Relaxed structures from a DFT study of Ge on Si's site next to a vacancy of Si in Si (Fd-3m)

They can include metastable forms, forms that only their symmetry keeps from distorting, and reference structures, such as a clean host or a free molecule. Many lattices were held, and may come from another functional. Learned potentials proposed many of the starting structures, and made any amorphous part.

A supercell with the defect (1 Ge and 214 Si atoms), relaxed in r2SCAN:
215
Lattice="16.3327 0 0 0 0 16.3327 0 -16.3327 0" pbc="T T T"
Si 3.434 -1.993 0.649
Si 6.154 -15.651 0.679
Si 11.544 -15.656 0.68
Si 3.445 -12.965 0.697
Si 14.255 -12.967 0.666
Si 8.848 -12.921 0.681
Si 0.682 -10.238 0.683
Si 6.121 -10.209 0.684
Si 11.572 -10.209 0.677
Si 3.389 -7.487 0.68
Si 8.842 -7.485 0.679
Si 14.305 -7.486 0.682
Si 6.115 -4.757 0.673
Si 11.569 -4.767 0.685
Si 0.678 -4.735 0.68
Si 8.847 -2.051 0.681
Si 14.231 -2.033 0.713
Si 2.1 -0.384 1.746
Si 15.586 -14.525 1.825
Si 10.198 -14.289 2.043
Si 2.038 -11.621 2.026
Si 12.919 -11.584 2.045
Si 7.505 -11.546 2.045
Si 4.74 -8.862 2.039
Si 15.662 -8.859 2.037
Si 10.223 -8.832 2.043
Si 2.032 -6.112 2.035
Si 7.464 -6.132 2.041
Si 12.956 -6.108 2.04
Si 4.763 -3.376 2.037
Si 10.191 -3.423 2.046
Si 15.659 -3.353 2.03
Si 7.498 -0.683 2.044
Si 4.841 -14.26 2.065
Si 12.857 -0.708 2.07
Si 0.646 -13.089 3.244
Si 0.722 -1.852 3.211
Si 8.848 -15.653 3.412
Si 14.248 -15.67 3.375
Si 3.434 -15.621 3.354
Si 6.173 -12.904 3.428
Si 11.552 -12.927 3.408
Si 3.382 -10.236 3.398
Si 8.859 -10.186 3.407
Si 14.296 -10.229 3.388
Si 0.681 -7.486 3.4
Si 6.095 -7.491 3.4
Si 11.593 -7.475 3.4
Si 8.831 -4.781 3.405
Si 3.391 -4.735 3.385
Si 14.315 -4.737 3.401
Si 11.522 -2.064 3.431
Si 6.133 -2.04 3.401
Si 2.034 -14.303 4.714
Si 15.658 -11.655 4.678
Si 2.025 -3.298 4.658
Si 4.762 -0.676 4.738
Si 15.661 -0.664 4.708
Si 7.506 -14.286 4.785
Si 12.916 -14.289 4.754
Si 4.764 -11.569 4.763
Si 10.203 -11.56 4.773
Si 2.037 -8.857 4.757
Si 12.945 -8.855 4.759
Si 7.476 -8.838 4.762
Si 4.742 -6.11 4.757
Si 10.213 -6.128 4.762
Si 15.658 -6.115 4.76
Si 7.484 -3.407 4.768
Si 12.931 -3.402 4.763
Si 10.188 -0.685 4.787
Si 0.68 -15.652 6.095
Si 11.57 -15.656 6.126
Si 6.114 -15.644 6.117
Si 3.38 -12.933 6.097
Si 8.862 -12.927 6.149
Si 14.296 -12.945 6.105
Si 0.672 -10.254 6.08
Si 6.122 -10.206 6.126
Si 11.577 -10.207 6.127
Si 3.395 -7.486 6.122
Si 8.846 -7.485 6.123
Si 14.298 -7.485 6.123
Si 6.115 -4.764 6.124
Si 11.571 -4.764 6.126
Si 0.692 -4.71 6.071
Si 3.391 -2.024 6.096
Si 8.829 -2.044 6.144
Si 14.314 -2.035 6.094
Si 4.738 -14.291 7.47
Si 10.226 -14.291 7.502
Si 15.662 -14.295 7.474
Si 2.036 -11.574 7.477
Si 7.479 -11.569 7.492
Si 12.945 -11.574 7.479
Si 15.655 -8.865 7.468
Si 4.76 -8.844 7.488
Si 10.208 -8.847 7.485
Si 2.034 -6.101 7.462
Si 7.484 -6.123 7.484
Si 12.932 -6.126 7.487
Si 4.743 -3.397 7.471
Si 10.212 -3.401 7.489
Si 15.658 -3.395 7.472
Si 2.032 -0.674 7.473
Si 7.463 -0.679 7.493
Si 12.955 -0.678 7.469
Si 3.388 -15.652 8.847
Si 8.843 -15.651 8.845
Si 14.305 -15.653 8.847
Si 0.681 -12.935 8.848
Si 6.098 -12.931 8.839
Si 3.395 -10.21 8.847
Si 8.847 -10.21 8.848
Si 0.683 -7.486 8.847
Si 6.125 -7.486 8.847
Si 11.57 -7.486 8.847
Si 3.395 -4.761 8.847
Si 8.846 -4.763 8.846
Si 14.298 -4.761 8.844
Si 0.68 -2.038 8.846
Si 6.096 -2.039 8.85
Si 11.593 -2.039 8.836
Si 11.595 -12.933 8.86
Si 14.3 -10.212 8.851
Si 2.033 -14.296 10.222
Si 7.468 -14.291 10.195
Si 12.958 -14.293 10.226
Si 4.745 -11.574 10.22
Si 10.214 -11.571 10.205
Si 15.66 -11.575 10.22
Si 2.034 -8.869 10.23
Si 7.485 -8.848 10.209
Si 12.933 -8.846 10.207
Si 4.76 -6.127 10.205
Si 10.208 -6.124 10.208
Si 15.655 -6.108 10.226
Si 2.037 -3.396 10.217
Si 7.476 -3.401 10.198
Si 12.945 -3.398 10.216
Si 4.742 -0.678 10.22
Si 10.222 -0.682 10.192
Si 15.662 -0.676 10.219
Si 8.859 -2.046 11.545
Si 0.682 -15.656 11.599
Si 6.121 -15.656 11.57
Si 11.571 -15.648 11.569
Si 3.395 -12.946 11.596
Si 8.831 -12.928 11.551
Si 14.318 -12.935 11.6
Si 0.694 -10.263 11.624
Si 6.116 -10.208 11.569
Si 11.572 -10.208 11.569
Si 3.396 -7.486 11.571
Si 8.847 -7.487 11.57
Si 14.302 -7.493 11.575
Si 6.122 -4.766 11.567
Si 11.578 -4.767 11.567
Si 0.672 -4.72 11.613
Si 3.386 -2.037 11.593
Si 14.297 -2.027 11.591
Si 4.773 -14.294 12.944
Si 10.191 -14.286 12.909
Si 7.486 -11.564 12.925
Si 12.932 -11.571 12.931
Si 4.745 -8.859 12.935
Si 15.66 -8.864 12.939
Si 10.213 -8.843 12.932
Si 2.037 -6.116 12.935
Si 7.479 -6.131 12.93
Si 12.946 -6.119 12.935
Si 4.765 -3.403 12.93
Si 10.203 -3.413 12.919
Si 7.505 -0.685 12.906
Si 12.916 -0.684 12.943
Si 15.664 -14.308 12.986
Si 2.026 -11.674 13.035
Si 15.66 -3.318 13.016
Si 2.044 -0.665 12.978
Si 3.443 -15.669 14.329
Si 8.847 -15.653 14.281
Si 14.24 -15.623 14.313
Si 6.135 -12.929 14.29
Si 11.522 -12.904 14.27
Si 3.395 -10.235 14.306
Si 8.83 -10.188 14.289
Si 14.316 -10.244 14.3
Si 0.681 -7.488 14.295
Si 6.099 -7.48 14.292
Si 11.594 -7.499 14.295
Si 8.862 -4.788 14.288
Si 3.385 -4.741 14.295
Si 14.296 -4.744 14.306
Si 6.173 -2.067 14.265
Si 11.551 -2.047 14.287
Si 0.664 -1.896 14.438
Si 0.724 -13.121 14.482
Si 7.5 -14.286 15.647
Si 12.857 -14.264 15.627
Si 10.188 -11.545 15.648
Si 7.506 -3.424 15.647
Si 12.911 -3.396 15.649
Si 4.841 -0.704 15.622
Si 10.195 -0.684 15.648
Si 4.774 -11.582 15.655
Si 15.665 -11.629 15.672
Si 2.034 -8.86 15.657
Si 12.958 -8.865 15.655
Si 7.467 -8.834 15.652
Si 4.741 -6.112 15.653
Si 10.224 -6.142 15.653
Si 15.661 -6.114 15.656
Si 2.04 -3.358 15.664
Si 2.115 -14.579 15.944
Ge 15.613 -0.415 15.941
